Relaxed structures: bilayer CrGeTe3

The layers stand free in vacuum.

One layer alone (2 Cr, 2 Ge and 6 Te atoms), relaxed in r2SCAN+rVV10:
10
Lattice="6.8627 0 0 -3.4314 5.9433 0 0 0 25.92" pbc="T T F"
Te 4.331 0 14.711
Te 1.266 2.192 14.711
Te -2.166 3.751 14.711
Ge 0 0 15.253
Cr 3.431 1.981 16.441
Cr 0 3.962 16.441
Ge 0 0 17.628
Te 2.531 0 18.171
Te -1.266 2.192 18.171
Te 2.166 3.751 18.171
